Relaxed structures from a DFT study of AlMe2Cl adsorbed on bare C54-TiSi2(001)

They can include metastable forms and reference structures, such as a clean host or a free molecule. Learned potentials proposed many of the starting structures, and made any amorphous part.

A slab (1 Al, 2 C, 1 Cl, 6 H, 64 Si and 32 Ti atoms), relaxed in optB88-vdW with the first 48 atoms held:
106
Lattice="12.6778 0 0 -1.7814 12.6219 0 0 0 27.2808" pbc="T T F"
Si 5.014 0.257 5.052
Ti 2.265 0.789 5.052
Si 12.195 1.321 5.052
Si 9.545 1.835 5.052
Ti 6.797 2.366 5.052
Si 4.05 2.899 5.052
Si 1.398 3.412 5.052
Ti 11.329 3.945 5.052
Si 8.581 4.476 5.052
Si 5.93 4.99 5.052
Ti 3.183 5.522 5.052
Si 0.434 6.054 5.052
Si 10.462 6.568 5.052
Ti 7.714 7.1 5.052
Si 4.966 7.632 5.052
Si 2.316 8.146 5.052
Ti -0.433 8.677 5.052
Si 9.498 9.21 5.052
Si 6.847 9.723 5.052
Ti 4.099 10.256 5.052
Si 1.351 10.787 5.052
Si -1.299 11.3 5.052
Ti 8.631 11.833 5.052
Si 5.883 12.365 5.052
Ti 0 0 7.201
Si 9.93 0.532 7.201
Si 7.279 1.046 7.201
Ti 4.532 1.578 7.201
Si 1.783 2.11 7.201
Si 11.811 2.623 7.201
Ti 9.063 3.156 7.201
Si 6.315 3.688 7.201
Si 3.665 4.201 7.201
Ti 0.916 4.733 7.201
Si 10.847 5.265 7.201
Si 8.196 5.779 7.201
Ti 5.448 6.311 7.201
Si 2.701 6.843 7.201
Si 0.049 7.357 7.201
Ti 9.98 7.889 7.201
Si 7.231 8.421 7.201
Si 4.581 8.934 7.201
Ti 1.834 9.466 7.201
Si -0.914 9.999 7.201
Si 9.113 10.512 7.201
Ti 6.364 11.045 7.201
Si 3.617 11.576 7.201
Si 0.966 12.089 7.201
Si 8.214 2.006 9.296
Si 5.359 2.665 9.332
Ti 2.707 3.164 9.324
Si 4.54 5.275 9.331
Ti -0.892 6.328 9.325
Si 6.423 7.309 9.339
Si 0.94 8.394 9.343
Ti 8.203 9.437 9.32
Si 5.432 10.008 9.34
Si 3.602 0.613 9.447
Si 0.899 1.089 9.358
Si -0.082 3.7 9.427
Si 10.029 4.245 9.384
Ti 7.307 4.691 9.438
Si 1.868 5.721 9.352
Si 9.063 6.857 9.419
Ti 3.646 7.901 9.406
Si 10.941 8.897 9.376
Si 2.765 10.544 9.37
Ti 0.038 11.041 9.428
Si 10.003 11.569 9.352
Si 7.333 11.986 9.364
Ti 6.348 0.016 9.48
Ti 10.825 1.599 9.459
Si 6.861 2.51 11.281
Si 9.431 3.069 11.428
Ti 1.551 7.058 11.435
Ti 5.907 8.621 11.433
Si 11.415 0.084 11.463
Ti 8.658 0.617 11.481
Ti 4.829 3.979 11.478
Si 2.136 4.311 11.544
Si -0.322 5.168 11.47
Si 6.763 6.139 11.475
Si 4.246 6.468 11.461
Si 11.409 7.636 11.535
Si 3.136 9.396 11.517
Si 0.564 9.472 11.514
Ti 10.531 10.248 11.47
Si 5.253 11.084 11.549
Ti 2.165 11.839 11.506
Si -0.477 12.603 11.479
Si 3.081 1.97 11.638
Ti 0.334 2.383 11.584
Si 8.631 8.255 11.569
Si 7.804 10.616 11.582
Ti 9.662 5.646 11.66
Si 6.073 0.462 12.3
H 8.601 5.31 13.5
Al 11.492 4.876 13.769
Cl 12.079 2.617 13.917
C 9.522 5.246 14.122
H 9.292 4.377 14.759
H 9.52 6.143 14.758
H 1.014 5.509 14.942
C -0.047 5.732 15.121
H -0.175 6.824 15.106
H -0.288 5.38 16.135

The free adsorbate (1 Al, 2 C, 1 Cl and 6 H atoms), relaxed in optB88-vdW:
10
pbc="F F F"
Al 0.255 -0.514 -0.101
C -1.68 -0.446 -0.305
H -2.169 -1.139 0.393
H -1.978 -0.762 -1.313
H -2.088 0.555 -0.128
C 1.428 0.954 0.406
H 0.878 1.874 0.634
H 2.14 1.178 -0.4
H 2.031 0.69 1.284
Cl 1.184 -2.39 -0.468

A slab (1 Al, 2 C, 1 Cl, 6 H, 64 Si and 32 Ti atoms), relaxed in rev-vdW-DF2 with the first 48 atoms held:
106
Lattice="12.6175 0 0 -1.7729 12.5619 0 0 0 27.1512" pbc="T T F"
Si 4.99 0.255 5.028
Ti 2.255 0.785 5.028
Si 12.138 1.314 5.028
Si 9.5 1.826 5.028
Ti 6.765 2.355 5.028
Si 4.03 2.885 5.028
Si 1.392 3.396 5.028
Ti 11.275 3.926 5.028
Si 8.541 4.455 5.028
Si 5.902 4.967 5.028
Ti 3.168 5.496 5.028
Si 0.432 6.026 5.028
Si 10.412 6.536 5.028
Ti 7.678 7.066 5.028
Si 4.942 7.595 5.028
Si 2.305 8.107 5.028
Ti -0.43 8.636 5.028
Si 9.453 9.166 5.028
Si 6.814 9.677 5.028
Ti 4.08 10.207 5.028
Si 1.344 10.736 5.028
Si -1.293 11.247 5.028
Ti 8.59 11.777 5.028
Si 5.855 12.306 5.028
Ti 0 0 7.167
Si 9.883 0.53 7.167
Si 7.244 1.041 7.167
Ti 4.51 1.571 7.167
Si 1.775 2.1 7.167
Si 11.755 2.611 7.167
Ti 9.02 3.141 7.167
Si 6.285 3.67 7.167
Si 3.647 4.181 7.167
Ti 0.912 4.71 7.167
Si 10.795 5.24 7.167
Si 8.157 5.751 7.167
Ti 5.422 6.281 7.167
Si 2.688 6.811 7.167
Si 0.049 7.322 7.167
Ti 9.932 7.852 7.167
Si 7.197 8.381 7.167
Si 4.559 8.892 7.167
Ti 1.825 9.421 7.167
Si -0.91 9.951 7.167
Si 9.069 10.462 7.167
Ti 6.334 10.992 7.167
Si 3.6 11.521 7.167
Si 0.961 12.032 7.167
Si 3.573 0.566 9.33
Si 0.947 1.006 9.342
Si 8.144 2.046 9.339
Si 5.459 2.575 9.302
Ti 2.755 3.135 9.304
Si 0.18 3.54 9.263
Si 9.773 4.298 9.256
Si 4.494 5.239 9.3
Si 6.333 7.334 9.323
Si 0.882 8.386 9.343
Si 10.871 8.874 9.305
Ti 8.12 9.423 9.296
Si 5.383 9.986 9.331
Si 2.735 10.507 9.309
Ti 0.027 10.994 9.329
Si 9.914 11.528 9.288
Ti 4.536 12.56 9.307
Ti 10.814 1.587 9.372
Ti 7.199 4.725 9.368
Si 1.837 5.706 9.388
Ti 11.73 6.267 9.421
Si 8.99 6.869 9.398
Ti 3.606 7.868 9.391
Si 7.263 12.011 9.361
Si 11.286 3.913 10.995
Si 11.289 0.125 11.37
Si 5.826 1.355 11.43
Si 7.745 3.244 11.375
Ti 5.032 3.909 11.401
Ti 5.809 8.658 11.441
Ti 10.369 10.23 11.415
Si 3.232 1.887 11.473
Si 2.201 4.387 11.52
Si 6.677 6.177 11.47
Si 4.143 6.336 11.45
Ti 1.525 7.129 11.462
Si 10.98 7.753 11.495
Si 3.095 9.407 11.453
Si 0.489 9.629 11.481
Si 7.662 10.664 11.483
Si 5.028 11.269 11.486
Ti 2.249 11.848 11.457
Si -0.477 12.319 11.455
Ti 8.537 0.735 11.56
Ti 0.521 2.253 11.616
Ti 9.371 5.475 11.611
Si 8.467 8.23 11.562
Si -0.53 5.836 12.201
Al 9.854 2.951 12.952
H 8.189 0.631 13.631
Cl 12.118 2.467 13.843
H 9.131 5.623 13.762
C 9.114 1.231 13.853
C 9.401 4.588 14.092
H 9.899 0.528 14.162
H 8.508 4.27 14.658
H 8.783 1.766 14.763
H 10.235 4.749 14.792

A slab (1 Al, 2 C, 1 Cl, 6 H, 64 Si and 32 Ti atoms), relaxed in vdW-DF2 with the first 48 atoms held:
106
Lattice="12.8861 0 0 -1.8106 12.8293 0 0 0 27.729" pbc="T T F"
Si 5.096 0.261 5.135
Ti 2.303 0.802 5.135
Si 12.396 1.342 5.135
Si 9.702 1.865 5.135
Ti 6.909 2.405 5.135
Si 4.116 2.946 5.135
Si 1.421 3.468 5.135
Ti 11.515 4.009 5.135
Si 8.722 4.55 5.135
Si 6.028 5.072 5.135
Ti 3.235 5.613 5.135
Si 0.442 6.154 5.135
Si 10.634 6.676 5.135
Ti 7.841 7.217 5.135
Si 5.048 7.757 5.135
Si 2.354 8.28 5.135
Ti -0.44 8.82 5.135
Si 9.654 9.361 5.135
Si 6.959 9.883 5.135
Ti 4.166 10.424 5.135
Si 1.373 10.964 5.135
Si -1.321 11.486 5.135
Ti 8.773 12.027 5.135
Si 5.979 12.568 5.135
Ti 0 0 7.319
Si 10.093 0.541 7.319
Si 7.399 1.063 7.319
Ti 4.606 1.604 7.319
Si 1.813 2.144 7.319
Si 12.005 2.666 7.319
Ti 9.212 3.207 7.319
Si 6.419 3.749 7.319
Si 3.725 4.27 7.319
Ti 0.931 4.811 7.319
Si 11.025 5.352 7.319
Si 8.331 5.873 7.319
Ti 5.538 6.415 7.319
Si 2.745 6.956 7.319
Si 0.05 7.478 7.319
Ti 10.144 8.019 7.319
Si 7.35 8.559 7.319
Si 4.656 9.081 7.319
Ti 1.864 9.622 7.319
Si -0.929 10.163 7.319
Si 9.262 10.685 7.319
Ti 6.469 11.226 7.319
Si 3.677 11.766 7.319
Si 0.982 12.288 7.319
Si 3.639 0.551 9.436
Si 10.015 4.353 9.434
Ti 6.452 0.009 9.499
Ti 11.033 1.639 9.512
Si 8.327 2.149 9.51
Si 5.527 2.622 9.515
Si 0.164 3.65 9.482
Si 4.57 5.399 9.489
Si 9.132 6.927 9.528
Si 0.981 8.512 9.461
Si 10.993 9.098 9.455
Si 10.117 11.844 9.462
Si 7.377 12.28 9.476
Si 0.978 1 9.559
Ti 2.795 3.203 9.57
Ti 7.351 4.817 9.554
Si 1.861 5.779 9.556
Ti -0.896 6.404 9.591
Si 6.543 7.479 9.57
Ti 3.669 8.077 9.582
Ti 8.309 9.586 9.589
Si 5.466 10.207 9.562
Si 2.811 10.726 9.566
Ti 0.005 11.163 9.583
Si 11.507 4.002 11.226
Si 11.514 0.19 11.563
Ti 8.741 0.797 11.641
Si 7.851 3.263 11.602
Ti 5.121 4.031 11.583
Si 4.282 6.553 11.649
Ti 1.473 7.209 11.627
Si 9.962 7.938 11.634
Si -0.367 8.992 11.573
Ti 10.444 10.494 11.585
Ti 2.281 12.292 11.642
Si 5.976 1.442 11.651
Ti 5.938 8.847 11.688
Si 7.763 11.181 11.654
Si 5.128 11.447 11.73
Si -0.58 12.566 11.71
Ti 0.505 2.289 11.797
Ti 9.538 5.474 11.79
Si 6.764 6.319 11.755
Si 2.366 9.7 11.751
Si 2.363 4.777 11.909
Si 3.058 2.57 12.204
Si -0.875 6.386 12.299
Si 8.298 9.24 12.814
Al 10.041 3.049 13.385
H 8.534 0.634 13.791
H 9.263 5.681 14.023
Cl 12.35 2.612 14.119
C 9.294 1.327 14.207
C 9.525 4.697 14.453
H 10.088 0.696 14.608
H 8.63 4.403 15.014
H 8.749 1.763 15.055
H 10.333 4.915 15.157

A slab (1 Al, 2 C, 1 Cl, 6 H, 64 Si and 32 Ti atoms), relaxed in optB88-vdW with the first 48 atoms held:
106
Lattice="12.6778 0 0 -1.7814 12.6219 0 0 0 27.2808" pbc="T T F"
Si 5.014 0.257 5.052
Ti 2.265 0.789 5.052
Si 12.195 1.321 5.052
Si 9.545 1.835 5.052
Ti 6.797 2.366 5.052
Si 4.05 2.899 5.052
Si 1.398 3.412 5.052
Ti 11.329 3.945 5.052
Si 8.581 4.476 5.052
Si 5.93 4.99 5.052
Ti 3.183 5.522 5.052
Si 0.434 6.054 5.052
Si 10.462 6.568 5.052
Ti 7.714 7.1 5.052
Si 4.966 7.632 5.052
Si 2.316 8.146 5.052
Ti -0.433 8.677 5.052
Si 9.498 9.21 5.052
Si 6.847 9.723 5.052
Ti 4.099 10.256 5.052
Si 1.351 10.787 5.052
Si -1.299 11.3 5.052
Ti 8.631 11.833 5.052
Si 5.883 12.365 5.052
Ti 0 0 7.201
Si 9.93 0.532 7.201
Si 7.279 1.046 7.201
Ti 4.532 1.578 7.201
Si 1.783 2.11 7.201
Si 11.811 2.623 7.201
Ti 9.063 3.156 7.201
Si 6.315 3.688 7.201
Si 3.665 4.201 7.201
Ti 0.916 4.733 7.201
Si 10.847 5.265 7.201
Si 8.196 5.779 7.201
Ti 5.448 6.311 7.201
Si 2.701 6.843 7.201
Si 0.049 7.357 7.201
Ti 9.98 7.889 7.201
Si 7.231 8.421 7.201
Si 4.581 8.934 7.201
Ti 1.834 9.466 7.201
Si -0.914 9.999 7.201
Si 9.113 10.512 7.201
Ti 6.364 11.045 7.201
Si 3.617 11.576 7.201
Si 0.966 12.089 7.201
Ti 6.339 0 9.348
Si 5.485 2.585 9.341
Ti 2.765 3.15 9.33
Si 0.172 3.552 9.306
Si 9.83 4.315 9.299
Si 4.518 5.264 9.339
Si 10.928 8.906 9.348
Ti 8.16 9.467 9.33
Si 9.965 11.586 9.326
Si 3.586 0.587 9.372
Si 0.95 1.019 9.379
Ti 10.864 1.585 9.402
Si 8.195 2.049 9.379
Ti 7.242 4.745 9.415
Si 1.844 5.713 9.442
Si 9.034 6.906 9.439
Si 6.362 7.365 9.363
Ti 3.624 7.908 9.44
Si 0.89 8.416 9.385
Si 5.408 10.037 9.368
Si 2.746 10.559 9.35
Ti 0.03 11.044 9.389
Si 7.298 12.061 9.4
Ti 11.783 6.304 9.46
Si 11.349 3.956 11.056
Si 11.347 0.125 11.413
Si 7.796 3.235 11.417
Ti 5.086 3.936 11.436
Ti 10.427 10.281 11.444
Si 5.844 1.367 11.475
Si 6.704 6.224 11.52
Si 4.181 6.351 11.501
Ti 1.564 7.15 11.501
Ti 5.829 8.701 11.469
Si 3.095 9.49 11.515
Si 0.502 9.612 11.53
Si 7.711 10.707 11.533
Si 5.07 11.315 11.535
Ti 2.244 11.922 11.48
Si -0.502 12.415 11.491
Ti 8.586 0.729 11.599
Si 3.254 1.961 11.551
Si 2.268 4.356 11.596
Ti 9.393 5.489 11.642
Si 10.947 7.785 11.557
Si 8.477 8.296 11.627
Ti 0.524 2.277 11.659
Si -0.547 5.91 12.245
Al 9.9 2.963 13.015
H 8.259 0.631 13.68
H 9.159 5.61 13.812
C 9.172 1.239 13.909
Cl 12.177 2.482 13.892
H 9.96 0.544 14.218
C 9.434 4.586 14.157
H 8.547 4.267 14.725
H 8.832 1.766 14.816
H 10.264 4.761 14.854

The free adsorbate (2 Al, 4 C, 2 Cl and 12 H atoms), relaxed in optB88-vdW:
20
pbc="F F F"
Al 1.291 0.994 -0.149
C 1.163 2.324 -1.564
H 1.234 3.343 -1.159
H 1.976 2.208 -2.293
H 0.215 2.251 -2.112
C 2.765 0.719 1.091
H 2.953 1.62 1.69
H 3.696 0.487 0.555
H 2.57 -0.106 1.787
Cl 0.706 -1.075 -1.047
Al -1.286 -1 0.159
C -1.192 -2.343 1.564
H -1.271 -3.357 1.149
H -2.014 -2.223 2.283
H -0.251 -2.288 2.125
C -2.739 -0.695 -1.098
H -2.931 -1.589 -1.707
H -3.674 -0.455 -0.573
H -2.524 0.133 -1.784
Cl -0.687 1.054 1.081

A slab (64 Si and 32 Ti atoms), relaxed in vdW-DF2 with the first 48 atoms held:
96
Lattice="12.8861 0 0 -1.8106 12.8293 0 0 0 27.729" pbc="T T F"
Si 5.096 0.261 5.135
Ti 2.303 0.802 5.135
Si 12.396 1.342 5.135
Si 9.702 1.865 5.135
Ti 6.909 2.405 5.135
Si 4.116 2.946 5.135
Si 1.421 3.468 5.135
Ti 11.515 4.009 5.135
Si 8.722 4.55 5.135
Si 6.028 5.072 5.135
Ti 3.235 5.613 5.135
Si 0.442 6.154 5.135
Si 10.634 6.676 5.135
Ti 7.841 7.217 5.135
Si 5.048 7.757 5.135
Si 2.354 8.28 5.135
Ti -0.44 8.82 5.135
Si 9.654 9.361 5.135
Si 6.959 9.883 5.135
Ti 4.166 10.424 5.135
Si 1.373 10.964 5.135
Si -1.321 11.486 5.135
Ti 8.773 12.027 5.135
Si 5.979 12.568 5.135
Ti 0 0 7.319
Si 10.093 0.541 7.319
Si 7.399 1.063 7.319
Ti 4.606 1.604 7.319
Si 1.813 2.144 7.319
Si 12.005 2.666 7.319
Ti 9.212 3.207 7.319
Si 6.419 3.749 7.319
Si 3.725 4.27 7.319
Ti 0.931 4.811 7.319
Si 11.025 5.352 7.319
Si 8.331 5.873 7.319
Ti 5.538 6.415 7.319
Si 2.745 6.956 7.319
Si 0.05 7.478 7.319
Ti 10.144 8.019 7.319
Si 7.35 8.559 7.319
Si 4.656 9.081 7.319
Ti 1.864 9.622 7.319
Si -0.929 10.163 7.319
Si 9.262 10.685 7.319
Ti 6.469 11.226 7.319
Si 3.677 11.766 7.319
Si 0.982 12.288 7.319
Si 1.016 8.473 9.437
Si 3.785 0.491 9.479
Si 0.841 1.098 9.456
Si 8.379 2.117 9.466
Si 5.412 2.689 9.491
Si -0.06 3.818 9.482
Ti 7.363 4.794 9.521
Si 4.55 5.414 9.499
Si 1.909 5.777 9.488
Si 9.227 6.962 9.476
Si 6.496 7.436 9.526
Si 10.994 9.133 9.458
Ti 8.314 9.62 9.546
Si 5.473 10.207 9.537
Si 2.856 10.632 9.525
Ti 0.068 11.201 9.53
Si 10.186 11.812 9.539
Si 7.448 12.215 9.493
Ti 6.462 0.028 9.604
Ti 11.039 1.626 9.584
Ti 2.758 3.167 9.567
Si 10.104 4.278 9.565
Ti 11.964 6.442 9.575
Ti 3.677 8.034 9.582
Si 2.153 0.497 11.406
Si 6.976 2.597 11.366
Si -0.195 9.16 11.464
Ti 8.868 0.774 11.605
Ti 0.345 2.412 11.608
Ti 4.911 4.064 11.603
Ti 9.655 5.768 11.624
Ti 1.434 7.083 11.607
Ti 6.03 8.81 11.607
Ti 10.475 10.377 11.609
Ti 2.554 12.069 11.633
Si 11.786 0.122 11.721
Si 2.02 4.562 11.718
Si -0.509 4.852 11.693
Si 6.893 6.224 11.674
Si 4.432 6.626 11.709
Si 10.171 3.177 11.761
Si 2.379 9.501 11.758
Si 7.865 11.159 11.753
Si 5.354 11.332 11.797
Si 8.498 8.917 12.217
Si 11.786 7.057 12.44
Si 2.913 2.537 12.535
Si 6.389 0.567 12.596

A slab (64 Si and 32 Ti atoms), relaxed in optB88-vdW with the first 48 atoms held:
96
Lattice="12.6778 0 0 -1.7814 12.6219 0 0 0 27.2808" pbc="T T F"
Si 5.014 0.257 5.052
Ti 2.265 0.789 5.052
Si 12.195 1.321 5.052
Si 9.545 1.835 5.052
Ti 6.797 2.366 5.052
Si 4.05 2.899 5.052
Si 1.398 3.412 5.052
Ti 11.329 3.945 5.052
Si 8.581 4.476 5.052
Si 5.93 4.99 5.052
Ti 3.183 5.522 5.052
Si 0.434 6.054 5.052
Si 10.462 6.568 5.052
Ti 7.714 7.1 5.052
Si 4.966 7.632 5.052
Si 2.316 8.146 5.052
Ti -0.433 8.677 5.052
Si 9.498 9.21 5.052
Si 6.847 9.723 5.052
Ti 4.099 10.256 5.052
Si 1.351 10.787 5.052
Si -1.299 11.3 5.052
Ti 8.631 11.833 5.052
Si 5.883 12.365 5.052
Ti 0 0 7.201
Si 9.93 0.532 7.201
Si 7.279 1.046 7.201
Ti 4.532 1.578 7.201
Si 1.783 2.11 7.201
Si 11.811 2.623 7.201
Ti 9.063 3.156 7.201
Si 6.315 3.688 7.201
Si 3.665 4.201 7.201
Ti 0.916 4.733 7.201
Si 10.847 5.265 7.201
Si 8.196 5.779 7.201
Ti 5.448 6.311 7.201
Si 2.701 6.843 7.201
Si 0.049 7.357 7.201
Ti 9.98 7.889 7.201
Si 7.231 8.421 7.201
Si 4.581 8.934 7.201
Ti 1.834 9.466 7.201
Si -0.914 9.999 7.201
Si 9.113 10.512 7.201
Ti 6.364 11.045 7.201
Si 3.617 11.576 7.201
Si 0.966 12.089 7.201
Si 0.904 1.069 9.337
Si 8.251 2.032 9.324
Si 5.354 2.664 9.329
Ti 2.708 3.164 9.336
Si 4.523 5.275 9.337
Ti 11.775 6.307 9.334
Si 6.402 7.322 9.344
Si 0.943 8.38 9.346
Ti 8.199 9.45 9.319
Si 5.427 10.023 9.341
Si 3.603 0.603 9.435
Si -0.066 3.752 9.36
Si 9.972 4.226 9.398
Ti 7.274 4.715 9.41
Si 1.851 5.717 9.354
Si 9.054 6.871 9.39
Ti 3.646 7.9 9.42
Si 10.945 8.878 9.384
Si 2.761 10.54 9.371
Ti 0.041 11.035 9.431
Si 10 11.547 9.36
Si 7.333 12 9.378
Ti 6.342 0.014 9.47
Ti 10.865 1.577 9.461
Si 6.904 2.553 11.238
Ti 0.264 2.386 11.426
Ti 1.531 7.027 11.445
Ti 5.895 8.64 11.43
Si 1.326 0.012 11.494
Si 11.48 0.047 11.512
Ti 8.695 0.676 11.504
Si 9.907 3.057 11.526
Ti 4.819 3.965 11.475
Ti 9.615 5.659 11.532
Si 6.805 6.161 11.481
Si 4.282 6.466 11.476
Si 0.525 9.44 11.509
Si 3.094 9.393 11.522
Ti 10.529 10.199 11.473
Si 5.262 11.109 11.549
Ti 2.167 11.848 11.496
Si 2.073 4.314 11.56
Si -0.398 5.047 11.555
Si 11.511 7.469 11.629
Si 8.603 8.271 11.563
Si 7.805 10.652 11.577
Si 3.017 2.008 11.683
Si 6.079 0.511 12.233
